Relaxed crystal structures

Y4As2Se3 (P63/mmc), relaxed in r2SCAN+rVV10:
{"group": "P6_3/mmc", "cell": {"a": 4.13, "c": 32.821}, "sites": [["Y", "4f", "1/3", "2/3", 0.0895], ["Y", "4f", "1/3", "2/3", 0.6921], ["As", "4e", 0, 0, 0.1475], ["Se", "2c", "1/3", "2/3", 0.25], ["Se", "4f", "1/3", "2/3", 0.5484]]}

Y4As2Se3 (Immm), relaxed in r2SCAN+rVV10:
{"group": "Immm", "cell": {"a": 4.088, "b": 5.739, "c": 20.499}, "sites": [["Y", "4i", 0, 0, 0.4028], ["Y", "4i", 0, 0, 0.1996], ["Se", "2d", 0, 0.5, 0], ["Se", "4j", 0.5, 0, 0.1041], ["As", "4j", 0, 0.5, 0.1975]]}

Y4As2Se3 (C2/m), relaxed in r2SCAN+rVV10:
{"group": "C2/m", "cell": {"a": 7.088, "b": 12.277, "c": 33.227, "beta": 94.08}, "sites": [["Y", "2a", 0, 0, 0], ["Se", "4i", 0.3439, 0, 0.0502], ["Se", "8j", 0.3532, 0.3364, 0.0502], ["Y", "4i", 0.6982, 0, 0.0986], ["Y", "8j", 0.7002, 0.3327, 0.0986], ["As", "4i", 0.0499, 0, 0.1498], ["As", "8j", 0.0499, 0.3333, 0.1498], ["Y", "4i", 0.4016, 0, 0.201], ["Y", "8j", 0.3997, 0.3327, 0.201], ["Se", "4i", 0.7559, 0, 0.2493], ["Se", "8j", 0.7467, 0.3364, 0.2493], ["Y", "4i", 0.0999, 0, 0.2995], ["Se", "4i", 0.4433, 0, 0.3498], ["Se", "8j", 0.4532, 0.3367, 0.3498], ["Y", "4i", 0.7967, 0, 0.398], ["Y", "8j", 0.8007, 0.332, 0.3981], ["As", "4i", 0.1502, 0, 0.4494], ["As", "8j", 0.1495, 0.3332, 0.4492], ["Y", "2d", 0, 0.5, 0.5], ["Y", "4h", 0, 0.1655, 0.5]]}

Y4As2Se3 (Cmcm), relaxed in r2SCAN+rVV10:
{"group": "Cmcm", "cell": {"a": 4.02, "b": 13.425, "c": 17.076}, "sites": [["Y", "4a", 0, 0, 0], ["Y", "8f", 0, 0.2687, 0.1015], ["Y", "4c", 0, 0.5236, 0.25], ["Se", "4c", 0, 0.1717, 0.25], ["As", "8f", 0, 0.3656, 0.5533], ["Se", "8f", 0, 0.089, 0.6523]]}

Y4As2Se3 (Cc), relaxed in r2SCAN+rVV10:
{"group": "Cc", "cell": {"a": 7.098, "b": 20.361, "c": 7.097, "beta": 109.64}, "sites": [["Y", "4a", 0.0034, 0.1469, 0.2421], ["Y", "4a", -0.0067, 0.3504, 0.2539], ["Y", "4a", -0.0071, 0.5491, 0.2416], ["Y", "4a", 0, 0.752, 0.25], ["Se", "4a", 0.2572, 0.0515, 0.4952], ["As", "4a", 0.2487, 0.25, 0.4985], ["Se", "4a", 0.2377, 0.4493, 0.4983], ["Se", "4a", 0.2471, 0.6492, 0.4945], ["As", "4a", 0.2514, 0.8489, 0.5031]]}

Y4As2Se3 (Immm), relaxed in r2SCAN+rVV10:
{"group": "Immm", "cell": {"a": 4.086, "b": 5.732, "c": 61.882}, "sites": [["Se", "2d", 0, 0.5, 0], ["Y", "4i", 0, 0, 0.4676], ["Se", "4j", 0.5, 0, 0.0364], ["Y", "4i", 0, 0, 0.0682], ["Se", "4j", 0, 0.5, 0.0642], ["Se", "4j", 0.5, 0, 0.1006], ["Y", "4i", 0, 0, 0.1328], ["Se", "4j", 0, 0.5, 0.1348], ["Y", "4i", 0, 0, 0.3335], ["As", "4j", 0.5, 0, 0.1662], ["Y", "4i", 0, 0, 0.2], ["As", "4j", 0, 0.5, 0.2003], ["Y", "4i", 0, 0, 0.2667], ["As", "4j", 0.5, 0, 0.2331]]}

Y4As2Se3 (C2), relaxed in r2SCAN+rVV10:
{"group": "C2", "cell": {"a": 7.085, "b": 12.274, "c": 33.24, "beta": 94.04}, "sites": [["Y", "2a", 0, -0.0023, 0], ["Se", "4c", 0.3441, -0.0004, 0.0505], ["Se", "4c", 0.3537, 0.3362, 0.0502], ["Se", "4c", 0.354, 0.6627, 0.0504], ["Y", "4c", 0.6973, 0.0004, 0.099], ["Y", "4c", 0.7028, 0.3318, 0.099], ["Y", "4c", 0.6999, 0.6661, 0.099], ["Se", "4c", 0.0559, 0.3328, 0.1476], ["Se", "4c", 0.046, 0.6694, 0.1476], ["Se", "4c", 0.0461, 0.996, 0.1478], ["Y", "4c", 0.4006, 0.3339, 0.198], ["Se", "4c", 0.7434, 0.3333, 0.2484], ["Se", "4c", 0.7534, 0.6701, 0.2483], ["Se", "4c", 0.7532, 0.9967, 0.2484], ["Y", "4c", 0.0968, 0.3333, 0.2966], ["Y", "4c", 0.1005, 0.6654, 0.2966], ["Y", "4c", 0.1007, 0.0014, 0.2966], ["As", "4c", 0.4496, 0, 0.3478], ["As", "4c", 0.4497, 0.3334, 0.3479], ["As", "4c", 0.4496, 0.6666, 0.3478], ["Y", "4c", 0.8002, -0.0005, 0.3985], ["Y", "4c", 0.7986, 0.3333, 0.3985], ["Y", "4c", 0.8003, 0.6672, 0.3985], ["As", "4c", 0.15, 0.0001, 0.4493], ["As", "4c", 0.1496, 0.3333, 0.4493], ["As", "4c", 0.15, 0.6665, 0.4493], ["Y", "2b", 0, 0.5, 0.5], ["Y", "2b", 0, 0.1667, 0.5], ["Y", "2b", 0, 0.8333, 0.5]]}

Y4As2Se3 (C2/m), relaxed in r2SCAN+rVV10:
{"group": "C2/m", "cell": {"a": 24.461, "b": 8.204, "c": 10.022, "beta": 105.77}, "sites": [["Y", "4i", 0.0495, 0, 0.2053], ["Y", "4i", 0.1485, 0, 0.6007], ["Y", "4i", 0.2483, 0, 0.0008], ["Y", "4i", 0.3562, 0, 0.4045], ["Y", "8j", 0.0966, 0.2548, 0.8962], ["Y", "8j", 0.2003, 0.248, 0.3018], ["As", "4i", 0.1491, 0, 0.1016], ["As", "4i", 0.2514, 0, 0.5017], ["As", "8j", 0.1992, 0.2509, 0.8], ["Se", "4g", 0, 0.2394, 0], ["Se", "4i", 0.0514, 0, 0.7071], ["Se", "4i", 0.3489, 0, 0.8988], ["Se", "4i", 0.4473, 0, 0.2905], ["Se", "8j", 0.1018, 0.2445, 0.401]]}
